Relaxed structures from a DFT study of interstitial H in amorphous In-Ga-Zn oxide (In:Ga:Zn = 10:1:1)

They can include metastable forms and reference structures, such as a clean host or a free molecule. Learned potentials proposed many of the starting structures, and made any amorphous part.

A periodic cell (Ga6HIn60O105Zn6, charge +1), relaxed in HSE06:
178
Lattice="13.3438 0 0 0 13.3438 0 0 0 13.3438" pbc="T T T"
O 6.011 0.944 0.236
O 3.294 1.675 0.175
In 8.351 6.956 0.182
In 11.899 1.463 0.293
O 0.372 2.551 0.344
O 4.191 5.957 0.318
O 9.278 8.963 0.439
O 6.486 9.197 0.427
Ga 11.138 9.293 0.427
In 3.403 3.879 0.566
O 6.936 5.453 0.574
O 8.103 12.078 0.626
O 4.132 11.822 0.714
O 1.233 10.701 0.797
O 11.482 11.107 0.82
O 12.887 5.1 1.113
In 6.663 2.963 1.178
Ga 1.752 8.961 1.214
O 10.703 2.86 1.28
O 3.561 8.985 1.545
In 5.209 10.3 1.624
In 11.175 6.043 1.72
O 11.697 8.115 1.7
In 9.944 12.453 1.668
In 4.781 0.185 1.803
Zn 0.299 3.521 1.955
In 5.321 5.84 2.041
O 11.999 0.145 2.128
O 5.025 3.776 2.142
In 13.236 11.724 2.064
O 9.084 6.855 2.231
O 2.195 4.147 2.327
In 9.29 8.837 2.769
O 6.271 1.352 2.915
O 1.351 8.119 2.864
O 9.464 10.859 2.948
O 5.918 11.941 2.884
O 9.142 0.497 3.009
O 3.269 0.884 3.035
In 9.739 2.509 3.033
O 7.908 3.559 3.045
O 10.509 4.753 3.329
In 1.659 5.957 3.302
O 3.757 6.494 3.378
O 12.624 10.38 3.537
O 6.628 6.239 3.575
In 3.318 8.725 3.616
O 5.489 9.106 3.595
O 0.286 2.747 3.72
In 12.73 8.284 3.73
In 8.571 5.458 3.81
O 12.97 6.124 3.756
O 0.75 12.69 3.806
In 2.618 2.727 3.864
In 7.436 13.145 3.905
O 3.32 10.818 3.969
In 12.519 0.808 4.173
O 10.73 8.407 4.308
In 6.275 2.863 4.369
Zn 10.682 10.786 4.406
In 12.206 4.219 4.45
Ga 6.506 7.838 4.458
In 2.784 12.833 4.481
O 8.102 8.674 4.605
O 11.05 2.333 4.665
In 5.351 10.965 4.697
O 4.363 3.568 4.859
O 11.592 12.359 5.157
O 1.998 5.122 5.26
In 4.006 5.844 5.413
In 0.106 11.216 5.387
O 3.146 7.919 5.522
O 7.144 11.704 5.537
O 7.151 1.158 5.593
O 2.585 1.595 5.643
O 8.923 6.257 5.74
Ga 9.543 8.164 5.723
O 0.223 9.051 5.714
O 4.472 12.533 5.827
O 7.374 3.9 5.895
O 5.787 7.132 6.005
H 4.032 9.014 5.983
O 9.87 10.232 6.168
O 12.99 1.109 6.251
O 1.803 12.141 6.305
O 4.612 9.765 6.378
O 12.31 4.486 6.479
Zn 0.785 5.207 6.785
In 3.842 2.895 6.853
In 8.33 2.25 6.99
In 11.433 2.162 6.99
In 6.961 5.629 6.963
In 1.822 8.218 7.013
In 10.776 12.154 7.12
In 5.95 13.341 7.06
In 1.384 0.729 7.165
O 9.89 0.686 7.162
O 4.622 4.879 7.189
O 10.559 7.67 7.189
In 8.081 10.678 7.188
In 10.462 5.547 7.321
In 12.218 8.803 7.368
O 12.519 10.997 7.394
In 3.438 11.27 7.428
O 9.98 3.497 7.566
O 0.226 7.084 7.624
O 5.478 1.954 7.655
In 5.444 8.503 7.88
O 7.518 8.856 7.983
O 1.909 9.982 8.2
O 2.551 2.028 8.348
O 3.462 7.697 8.315
O 7.012 12.066 8.379
O 1.855 5.052 8.476
O 8.523 5.647 8.477
O 4.364 12.738 8.532
O 6.088 6.679 8.721
O 9.675 11.158 8.701
O 12.168 1.874 9.043
O 7.803 2.558 8.97
In 4.049 5.838 9.041
O 1.207 12.949 9.014
O 11.552 5.508 9.131
O 4.632 10.041 9.135
In 0.292 11.002 9.263
In 0.251 6.099 9.536
O 12.433 9.154 9.452
In 5.757 2.767 9.571
Ga 8.346 4.179 9.634
In 7.877 7.417 9.59
In 3.095 0.36 9.878
In 2.075 3.433 9.904
Zn 8.566 12.152 9.909
In 11.532 3.567 9.976
O 4.053 3.997 9.961
In 2.915 9.107 9.966
In 5.619 11.725 10.138
In 10.547 9.742 10.164
O 12.096 12.123 10.226
In 13.163 0.614 10.345
O 9.685 7.884 10.404
O 0.209 4.122 10.455
O 6.749 4.389 10.501
O 1.675 7.411 10.501
O 4.826 1.308 10.671
O 9.716 4.399 10.806
O 1.675 1.574 10.921
Zn 10.732 6.336 10.923
O 1.338 10.267 11.014
O 7.302 12.98 11.01
O 4.502 6.746 11.065
O 6.707 10.142 11.119
O 3.73 12.154 11.143
O 12.597 6.491 11.483
O 9.595 11.073 11.467
In 0.139 8.488 11.559
O 7.208 7.174 11.698
In 5.594 8.568 11.928
O 11.618 3.028 12.037
O 3.635 9.174 11.993
In 5.816 5.354 12.064
O 11.777 9.519 12.077
In 11.464 11.953 12.194
In 2.762 6.73 12.306
Ga 4.783 1.672 12.418
O 2.088 4.705 12.426
O 13.128 0.108 12.451
In 13.313 4.513 12.526
In 2.797 11.052 12.603
In 7.992 0.432 12.775
O 5.209 3.446 12.765
In 8.005 10.427 12.759
Zn 1.533 1.307 12.853
In 9.807 3.721 12.879
O 10.26 0.183 13.063
O 8.184 2.494 13.182
O 10.078 5.787 13.188
O 1.259 7.845 13.239

A periodic cell (Ga6HIn60O105Zn6, charge +1), relaxed in r2SCAN:
178
Lattice="13.3438 0 0 0 13.3438 0 0 0 13.3438" pbc="T T T"
O 3.332 1.619 0.208
In 8.334 6.934 0.197
O 6.045 1.019 0.304
In 11.91 1.455 0.322
O 4.196 5.943 0.297
O 0.392 2.557 0.367
O 6.377 9.27 0.446
O 9.223 8.961 0.482
Ga 11.091 9.281 0.465
In 3.369 3.863 0.603
O 6.929 5.381 0.575
O 8.032 12.063 0.733
O 1.211 10.665 0.828
O 4.049 11.897 0.751
O 11.456 11.091 0.866
In 6.713 3.142 1.046
O 12.829 5.095 1.111
O 10.704 2.864 1.284
Ga 1.714 8.92 1.273
O 3.508 8.832 1.629
In 4.985 10.273 1.676
In 9.952 12.442 1.727
In 4.639 0.329 1.777
In 11.129 6.039 1.763
O 11.647 8.117 1.75
H 6.974 11.838 1.931
Zn 0.288 3.566 1.969
In 5.303 5.824 2.049
O 5.045 3.719 2.148
In 13.229 11.71 2.087
O 11.977 0.142 2.155
O 2.162 4.204 2.344
O 9.042 6.812 2.267
O 6.253 11.784 2.652
In 9.257 8.811 2.813
O 1.308 8.166 2.939
O 9.116 0.508 3.027
O 3.106 0.974 3.018
O 7.866 3.488 2.987
O 9.406 10.855 2.997
O 6.091 1.129 3.14
In 9.746 2.51 3.052
O 10.475 4.716 3.376
In 1.673 6.019 3.445
O 3.796 6.438 3.375
O 6.625 6.179 3.595
O 5.476 9.047 3.609
O 12.545 10.394 3.563
O 0.229 2.72 3.706
O 3.531 10.9 3.693
O 12.953 6.119 3.816
In 12.695 8.296 3.783
In 3.327 8.703 3.785
O 0.754 12.661 3.828
In 8.535 5.383 3.899
In 2.496 2.809 3.974
In 7.472 13.152 4.042
In 12.505 0.801 4.191
In 6.247 2.827 4.335
O 10.69 8.376 4.362
Zn 10.648 10.795 4.439
In 12.207 4.213 4.487
Ga 6.491 7.783 4.465
In 2.818 12.863 4.472
O 11.021 2.33 4.726
O 8.055 8.681 4.654
In 5.395 10.863 4.779
O 4.374 3.55 4.888
O 1.968 4.756 5.24
O 11.544 12.384 5.174
O 2.663 7.452 5.329
In 3.995 5.716 5.402
In 0.07 11.247 5.417
O 7.168 11.671 5.549
O 7.195 1.17 5.679
O 2.594 1.551 5.692
O 0.203 9.102 5.735
O 4.544 12.569 5.727
O 7.435 3.938 5.813
O 8.908 6.281 5.793
Ga 9.499 8.192 5.789
O 5.698 7.085 5.978
O 9.867 10.246 6.201
O 13 1.074 6.263
O 4.412 9.738 6.286
O 1.839 12.112 6.289
O 12.316 4.442 6.535
Zn 0.815 5.167 6.798
In 3.813 2.875 6.891
In 11.467 2.194 7.001
In 8.357 2.28 7.029
In 6.912 5.613 6.993
In 1.848 8.262 6.983
In 5.925 0.022 7.088
In 1.388 0.696 7.208
O 9.904 0.722 7.219
O 4.65 4.843 7.232
In 8.077 10.681 7.24
In 10.766 12.186 7.17
In 10.431 5.583 7.346
O 10.516 7.716 7.269
In 12.222 8.803 7.398
O 12.503 11.028 7.434
In 3.449 11.215 7.424
O 0.23 7.07 7.593
O 5.486 1.984 7.682
O 10.003 3.518 7.689
In 5.351 8.522 7.721
O 7.469 8.832 7.908
O 1.859 9.983 8.246
O 3.418 7.702 8.292
O 2.543 2.031 8.415
O 7.004 12.09 8.415
O 1.882 5.051 8.489
O 8.486 5.675 8.498
O 4.333 12.747 8.503
O 6.025 6.725 8.708
O 9.65 11.162 8.753
O 12.22 1.881 9.034
O 7.806 2.572 9.012
In 4.01 5.855 9.043
O 11.533 5.562 9.142
O 4.615 10.033 9.126
O 1.192 12.951 9.058
In 0.262 11.014 9.303
In 0.238 6.125 9.521
O 12.41 9.143 9.496
In 5.753 2.799 9.596
In 7.791 7.464 9.599
Ga 8.35 4.207 9.655
In 3.089 0.368 9.895
In 11.509 3.579 9.93
In 2.077 3.455 9.987
O 4.062 4.031 10.036
In 2.897 9.107 9.98
Zn 8.544 12.144 9.971
In 5.602 11.704 10.134
In 10.505 9.729 10.197
O 12.054 12.155 10.254
In 13.155 0.639 10.4
O 0.183 4.145 10.441
O 6.75 4.431 10.513
O 1.648 7.422 10.522
O 9.61 7.885 10.454
O 4.858 1.282 10.677
O 9.73 4.438 10.816
Zn 10.705 6.356 10.928
O 1.681 1.577 10.994
O 4.442 6.801 11.049
O 6.721 10.09 11.073
O 1.29 10.286 11.064
O 3.72 12.14 11.145
O 7.275 12.923 11.099
O 12.566 6.493 11.505
O 9.557 11.075 11.526
In 0.102 8.488 11.593
O 7.148 7.166 11.748
In 5.54 8.588 11.945
O 11.632 2.963 12.005
In 5.747 5.385 12.034
O 3.572 9.194 12.044
O 11.728 9.522 12.111
In 11.452 11.929 12.23
In 2.724 6.741 12.335
Ga 4.816 1.667 12.42
O 2.079 4.677 12.405
O 13.148 0.071 12.518
In 13.286 4.517 12.522
In 2.716 11.088 12.613
O 5.165 3.46 12.737
In 8 0.436 12.831
In 7.939 10.422 12.787
Zn 1.543 1.271 12.92
In 9.848 3.728 12.862
O 10.23 0.162 13.119
O 8.2 2.52 13.08
O 10.077 5.8 13.197
O 1.198 7.812 13.289

A periodic cell (Ga6HIn60O105Zn6, charge +1), relaxed in HSE06:
178
Lattice="13.3438 0 0 0 13.3438 0 0 0 13.3438" pbc="T T T"
O 3.325 1.662 0.21
In 8.343 6.937 0.184
O 6.032 1.051 0.314
In 11.9 1.456 0.324
O 4.215 5.971 0.311
O 0.367 2.558 0.373
O 6.366 9.299 0.446
O 9.217 8.957 0.465
Ga 11.085 9.292 0.457
In 3.383 3.895 0.618
O 6.934 5.401 0.565
O 8.037 12.076 0.723
O 1.23 10.685 0.841
O 11.463 11.1 0.844
O 4.053 11.909 0.774
In 6.72 3.178 1.026
O 12.809 5.093 1.11
O 10.667 2.833 1.276
Ga 1.724 8.937 1.281
O 3.515 8.867 1.649
In 11.123 6.042 1.742
O 11.625 8.119 1.746
In 4.996 10.293 1.691
In 9.949 12.445 1.725
In 4.632 0.353 1.777
H 6.981 11.837 1.946
Zn 0.31 3.576 1.963
O 5.067 3.737 2.137
In 5.306 5.833 2.057
In 13.226 11.707 2.097
O 11.981 0.131 2.16
O 9.051 6.818 2.25
O 2.178 4.202 2.36
O 6.271 11.778 2.661
In 9.286 8.799 2.806
O 1.321 8.154 2.935
O 9.097 0.488 3.039
O 3.11 0.967 3.032
In 9.738 2.486 3.047
O 7.872 3.483 2.997
O 9.461 10.829 2.965
O 6.066 1.116 3.178
O 10.481 4.722 3.352
O 3.8 6.434 3.388
In 1.684 6.012 3.452
O 6.646 6.197 3.567
O 5.476 9.051 3.64
O 12.582 10.381 3.564
O 0.229 2.734 3.706
O 3.537 10.895 3.729
O 12.977 6.118 3.823
In 12.713 8.287 3.781
In 3.337 8.701 3.783
O 0.754 12.659 3.835
In 8.547 5.389 3.866
In 2.492 2.803 3.977
In 7.454 13.155 4.063
In 12.516 0.797 4.194
In 6.244 2.825 4.334
O 10.715 8.398 4.358
Zn 10.661 10.778 4.442
In 12.193 4.209 4.47
Ga 6.501 7.781 4.469
In 2.821 12.855 4.474
O 8.083 8.647 4.636
O 11.027 2.317 4.695
In 5.386 10.861 4.807
O 4.372 3.543 4.881
O 1.98 4.779 5.243
O 11.568 12.367 5.184
O 2.7 7.485 5.347
In 3.988 5.719 5.411
In 0.076 11.235 5.421
O 7.165 11.653 5.542
O 7.185 1.154 5.71
O 2.589 1.554 5.687
O 0.201 9.095 5.746
O 7.394 3.915 5.832
O 8.928 6.25 5.766
Ga 9.521 8.159 5.765
O 4.537 12.565 5.75
O 5.717 7.067 5.977
O 9.847 10.253 6.206
O 13.009 1.109 6.259
O 4.445 9.754 6.331
O 1.84 12.105 6.287
O 12.297 4.468 6.5
Zn 0.793 5.176 6.783
In 3.818 2.865 6.873
In 11.451 2.162 7.008
In 8.353 2.269 7.027
In 6.91 5.596 6.983
In 1.852 8.259 6.992
In 5.908 0.016 7.108
In 1.387 0.681 7.19
O 9.911 0.693 7.217
O 4.622 4.837 7.226
O 10.543 7.686 7.231
In 8.065 10.673 7.246
In 10.755 12.15 7.161
In 10.439 5.556 7.332
In 12.228 8.792 7.405
O 12.5 11.014 7.434
In 3.442 11.209 7.433
O 9.993 3.499 7.616
O 0.243 7.085 7.617
O 5.448 1.961 7.705
In 5.343 8.511 7.742
O 7.443 8.844 7.937
O 1.867 9.975 8.247
O 3.416 7.689 8.304
O 2.536 2.01 8.384
O 6.987 12.078 8.414
O 1.852 5.044 8.477
O 8.481 5.662 8.484
O 4.323 12.72 8.524
O 6.028 6.708 8.698
O 9.639 11.15 8.757
O 7.779 2.593 8.988
In 4.013 5.85 9.043
O 1.189 12.944 9.046
O 12.202 1.887 9.053
O 11.55 5.525 9.125
O 4.609 10.009 9.159
In 0.262 11.002 9.3
In 0.251 6.121 9.528
O 12.395 9.152 9.49
In 5.733 2.805 9.594
In 7.792 7.453 9.578
Ga 8.334 4.207 9.656
In 3.089 0.358 9.897
In 2.058 3.428 9.91
In 11.537 3.581 9.963
O 4.028 4.026 10.007
In 2.891 9.099 9.99
Zn 8.534 12.139 9.974
In 5.591 11.688 10.142
In 10.505 9.73 10.206
O 12.068 12.137 10.263
In 13.152 0.619 10.38
O 9.61 7.883 10.408
O 0.211 4.149 10.466
O 6.733 4.426 10.514
O 1.651 7.419 10.535
O 4.829 1.314 10.69
O 9.729 4.418 10.799
Zn 10.714 6.358 10.878
O 1.675 1.572 10.959
O 4.445 6.799 11.063
O 6.713 10.119 11.105
O 1.299 10.276 11.056
O 7.273 12.94 11.1
O 3.723 12.154 11.165
O 12.567 6.498 11.482
O 9.561 11.067 11.531
In 0.109 8.489 11.595
O 7.15 7.186 11.742
O 11.633 3.003 12.024
In 5.757 5.407 12.037
In 5.547 8.605 11.953
O 3.587 9.205 12.044
O 11.73 9.499 12.107
In 11.437 11.951 12.226
In 2.732 6.747 12.348
Ga 4.806 1.702 12.428
O 13.109 0.104 12.486
In 13.293 4.531 12.534
O 2.066 4.723 12.49
In 2.74 11.083 12.621
O 5.163 3.493 12.739
In 7.981 0.443 12.832
In 7.94 10.433 12.799
Zn 1.538 1.331 12.888
In 9.843 3.724 12.858
O 10.22 0.165 13.126
O 8.194 2.524 13.078
O 10.059 5.782 13.2
O 1.221 7.845 13.281

A periodic cell (Ga6HIn60O105Zn6, charge +1), relaxed in r2SCAN:
178
Lattice="13.3438 0 0 0 13.3438 0 0 0 13.3438" pbc="T T T"
O 6.028 0.94 0.216
O 3.317 1.63 0.179
In 8.304 7.015 0.17
In 11.905 1.49 0.294
O 0.401 2.573 0.323
O 4.167 5.941 0.295
O 6.487 9.157 0.37
In 3.397 3.86 0.522
O 6.924 5.466 0.547
O 9.296 8.984 0.495
Ga 11.156 9.3 0.472
O 4.124 11.802 0.732
O 8.087 12.134 0.698
O 1.2 10.69 0.813
O 11.469 11.118 0.868
In 6.649 2.986 1.147
O 12.951 5.151 1.151
Ga 1.738 8.958 1.237
O 10.769 2.938 1.31
O 3.531 8.996 1.621
In 5.226 10.249 1.604
O 11.707 8.125 1.742
In 9.95 12.486 1.703
In 4.772 0.181 1.786
In 11.171 6.056 1.753
Zn 0.231 3.487 1.954
In 5.313 5.872 2.003
O 11.973 0.179 2.135
O 5.006 3.789 2.13
In 13.221 11.738 2.072
O 9.032 6.866 2.246
O 2.167 4.117 2.266
In 9.257 8.851 2.806
O 6.264 1.321 2.88
O 1.317 8.125 2.891
O 5.86 11.893 2.921
O 9.15 0.527 3.046
O 3.222 0.904 2.992
In 9.727 2.545 3.03
O 7.881 3.574 3.009
O 9.389 10.898 2.996
In 1.575 5.952 3.099
O 3.719 6.496 3.339
O 10.475 4.769 3.359
O 6.565 6.218 3.61
O 5.435 9.096 3.615
O 12.563 10.402 3.56
O 0.259 2.753 3.721
O 12.915 6.144 3.745
In 3.291 8.73 3.7
In 2.571 2.735 3.841
In 8.529 5.465 3.834
In 12.697 8.307 3.774
O 0.712 12.718 3.794
In 7.426 13.1 3.878
In 12.464 0.826 4.178
O 3.188 10.776 4.167
In 6.288 2.827 4.339
O 10.685 8.392 4.349
Zn 10.633 10.822 4.433
In 12.193 4.244 4.476
Ga 6.463 7.84 4.478
In 2.739 12.879 4.457
O 8.043 8.71 4.639
O 11.018 2.371 4.697
O 4.357 3.518 4.83
In 5.302 10.937 4.772
O 1.954 5.199 5.171
O 11.543 12.387 5.177
In 4.113 5.657 5.282
H 2.164 6.895 5.269
In 0.067 11.251 5.393
O 2.788 7.639 5.481
O 7.166 1.167 5.553
O 7.12 11.742 5.583
O 2.52 1.654 5.652
O 4.452 12.676 5.743
O 8.867 6.292 5.766
Ga 9.482 8.195 5.776
O 0.231 9.101 5.755
O 7.377 3.924 5.852
O 5.675 7.106 5.974
O 12.945 1.109 6.25
O 9.87 10.235 6.191
O 1.726 12.242 6.294
O 12.334 4.5 6.513
O 4.665 9.91 6.517
Zn 0.815 5.23 6.789
In 3.858 2.837 6.875
In 11.409 2.186 6.998
In 8.307 2.259 6.981
In 6.956 5.644 6.963
In 5.992 13.292 7.036
In 1.811 8.352 7.144
O 9.861 0.706 7.193
In 1.326 0.803 7.208
O 4.617 4.825 7.165
O 10.522 7.691 7.232
In 8.061 10.661 7.211
In 3.38 11.359 7.243
In 10.758 12.179 7.172
In 10.461 5.572 7.336
In 12.18 8.834 7.389
O 12.515 11.026 7.427
O 9.966 3.525 7.593
O 0.222 7.11 7.625
O 5.518 1.904 7.658
In 5.405 8.511 7.821
O 7.55 8.775 7.884
O 3.43 7.728 8.313
O 1.989 10.099 8.291
O 2.578 2.01 8.397
O 7.028 12.048 8.417
O 1.877 5.053 8.473
O 8.535 5.656 8.484
O 4.381 12.612 8.537
O 6.072 6.662 8.676
O 9.667 11.14 8.742
O 12.189 1.883 9.032
O 7.827 2.563 8.977
In 4.031 5.838 9
O 1.194 12.973 9.034
O 11.545 5.543 9.149
In 0.287 11.033 9.308
In 0.249 6.106 9.533
O 12.446 9.165 9.486
In 5.789 2.744 9.585
Ga 8.361 4.191 9.639
In 7.88 7.424 9.559
O 4.917 9.665 9.608
In 3.1 0.312 9.869
O 4.097 3.989 9.947
In 2.111 3.45 9.987
In 11.524 3.581 9.967
In 2.935 9.124 10.031
Zn 8.579 12.134 9.975
In 10.539 9.747 10.207
In 5.663 11.727 10.154
O 12.086 12.169 10.244
In 13.172 0.653 10.384
O 0.204 4.12 10.439
O 9.681 7.887 10.441
O 6.772 4.384 10.518
O 1.653 7.439 10.502
O 4.832 1.258 10.65
O 9.723 4.431 10.825
O 1.704 1.565 10.964
Zn 10.721 6.345 10.967
O 4.475 6.749 11
O 7.334 13.104 10.971
O 1.327 10.281 11.068
O 3.741 12.088 11.134
O 6.904 10.282 11.153
O 12.592 6.479 11.516
O 9.63 11.113 11.527
O 7.177 7.208 11.644
In 0.128 8.483 11.591
In 5.607 8.701 11.671
O 11.625 3.037 12.041
In 5.79 5.391 12.024
O 3.597 9.107 12.121
O 11.778 9.534 12.115
In 11.489 11.962 12.227
O 2.116 4.699 12.333
In 2.787 6.792 12.303
Ga 4.796 1.647 12.396
O 13.168 0.096 12.507
In 13.332 4.541 12.526
In 2.777 11.041 12.635
O 5.208 3.437 12.726
In 8.023 0.459 12.773
Zn 1.548 1.258 12.894
In 9.815 3.769 12.896
In 8.047 10.455 12.86
O 10.271 0.21 13.08
O 8.219 2.517 13.215
O 10.078 5.846 13.2
O 1.224 7.805 13.293

A periodic cell (Ga6HIn60O105Zn6, charge +1), relaxed in HSE06:
178
Lattice="13.3438 0 0 0 13.3438 0 0 0 13.3438" pbc="T T T"
O 6.001 0.957 0.223
O 3.287 1.7 0.162
In 8.312 7.03 0.152
In 11.89 1.497 0.299
O 0.37 2.574 0.341
O 4.177 5.966 0.316
O 6.483 9.187 0.366
In 3.403 3.899 0.539
O 6.922 5.522 0.535
O 9.29 8.986 0.474
Ga 11.149 9.313 0.461
O 4.146 11.792 0.734
O 8.094 12.146 0.683
O 1.229 10.711 0.831
O 11.481 11.129 0.843
O 12.896 5.137 1.135
In 6.637 2.965 1.159
O 10.711 2.901 1.3
Ga 1.751 8.972 1.252
O 3.541 9.009 1.641
In 5.234 10.248 1.617
In 11.156 6.063 1.731
O 11.676 8.134 1.744
In 9.947 12.488 1.698
In 4.802 0.153 1.796
Zn 0.257 3.522 1.956
In 5.329 5.879 2.006
O 11.976 0.167 2.141
O 5.029 3.807 2.131
In 13.218 11.733 2.078
O 9.052 6.872 2.229
O 2.186 4.133 2.306
In 9.296 8.838 2.798
O 6.261 1.33 2.896
O 1.337 8.123 2.896
O 5.875 11.894 2.934
O 3.243 0.86 2.983
In 9.721 2.521 3.035
O 7.892 3.568 3.034
O 9.448 10.87 2.959
O 9.133 0.508 3.053
In 1.613 5.961 3.168
O 10.486 4.776 3.341
O 3.751 6.497 3.37
O 6.6 6.235 3.58
O 5.452 9.104 3.631
O 12.6 10.388 3.558
O 0.271 2.766 3.721
O 12.942 6.138 3.738
In 3.312 8.733 3.705
In 2.588 2.681 3.808
In 8.549 5.473 3.804
In 12.714 8.294 3.769
O 0.715 12.713 3.798
In 7.414 13.119 3.906
In 12.483 0.824 4.178
O 3.223 10.773 4.17
In 6.288 2.837 4.346
O 10.711 8.415 4.352
Zn 10.645 10.809 4.434
In 2.746 12.847 4.448
In 12.184 4.24 4.463
Ga 6.48 7.836 4.472
O 8.071 8.684 4.619
O 11.033 2.355 4.667
O 4.345 3.507 4.816
In 5.315 10.937 4.784
O 1.975 5.311 5.223
O 11.565 12.373 5.189
In 4.13 5.645 5.298
H 2.24 6.913 5.306
In 0.064 11.231 5.397
O 2.816 7.705 5.492
O 7.15 1.172 5.572
O 2.529 1.63 5.625
O 7.121 11.747 5.589
O 8.876 6.274 5.747
Ga 9.502 8.178 5.757
O 0.219 9.09 5.768
O 4.449 12.662 5.757
O 7.324 3.913 5.882
O 5.698 7.082 5.962
O 12.961 1.154 6.244
O 9.84 10.247 6.193
O 1.73 12.211 6.283
O 12.315 4.563 6.476
O 4.707 9.927 6.546
In 3.855 2.816 6.85
Zn 0.783 5.271 6.793
In 6.993 5.656 6.949
In 11.384 2.133 7.01
In 8.297 2.262 6.978
In 5.977 13.283 7.049
O 9.854 0.669 7.191
In 1.335 0.768 7.173
O 4.568 4.802 7.167
O 10.542 7.67 7.201
In 1.813 8.346 7.151
In 8.043 10.655 7.224
In 3.385 11.343 7.243
In 10.74 12.136 7.164
In 10.478 5.553 7.332
In 12.185 8.819 7.403
O 12.507 11.01 7.429
O 9.958 3.508 7.492
O 5.476 1.876 7.675
O 0.23 7.134 7.671
In 5.392 8.494 7.832
O 7.524 8.782 7.903
O 3.429 7.707 8.321
O 2.001 10.084 8.29
O 2.562 1.986 8.352
O 7.008 12.041 8.418
O 1.838 5.049 8.477
O 8.544 5.65 8.483
O 4.364 12.589 8.549
O 6.077 6.643 8.653
O 9.654 11.125 8.747
O 7.794 2.592 8.952
In 4.037 5.825 9.004
O 1.19 12.961 9.014
O 12.151 1.883 9.055
O 11.557 5.504 9.145
In 0.292 11.018 9.305
In 7.877 7.423 9.545
O 12.436 9.177 9.484
In 5.759 2.75 9.576
Ga 8.332 4.199 9.649
In 0.255 6.099 9.556
O 4.912 9.639 9.624
In 3.098 0.3 9.867
In 2.08 3.416 9.896
O 4.053 3.974 9.927
In 11.54 3.578 10.007
In 2.935 9.104 10.039
Zn 8.569 12.125 9.983
In 10.543 9.746 10.217
In 5.65 11.717 10.156
O 12.1 12.145 10.25
In 13.165 0.63 10.355
O 9.684 7.886 10.399
O 0.223 4.112 10.468
O 6.74 4.385 10.515
O 1.656 7.436 10.52
O 4.802 1.287 10.662
O 9.71 4.404 10.815
O 1.689 1.556 10.917
Zn 10.721 6.344 10.94
O 4.469 6.73 11.011
O 7.334 13.112 10.977
O 1.342 10.271 11.058
O 3.744 12.098 11.146
O 6.884 10.311 11.172
O 12.592 6.484 11.5
O 9.635 11.105 11.53
O 7.178 7.236 11.623
In 0.137 8.486 11.596
In 5.612 8.714 11.676
In 5.795 5.407 12.036
O 11.613 3.071 12.066
O 3.613 9.11 12.122
O 11.78 9.511 12.111
In 11.473 11.989 12.221
In 2.789 6.795 12.322
Ga 4.772 1.687 12.405
O 2.088 4.752 12.43
O 13.125 0.136 12.468
In 13.328 4.55 12.538
In 2.802 11.031 12.636
O 5.211 3.465 12.745
In 8.005 0.467 12.772
Zn 1.528 1.324 12.852
In 9.796 3.767 12.899
In 8.041 10.467 12.862
O 10.261 0.215 13.087
O 8.193 2.522 13.215
O 10.053 5.837 13.19
O 1.241 7.843 13.29
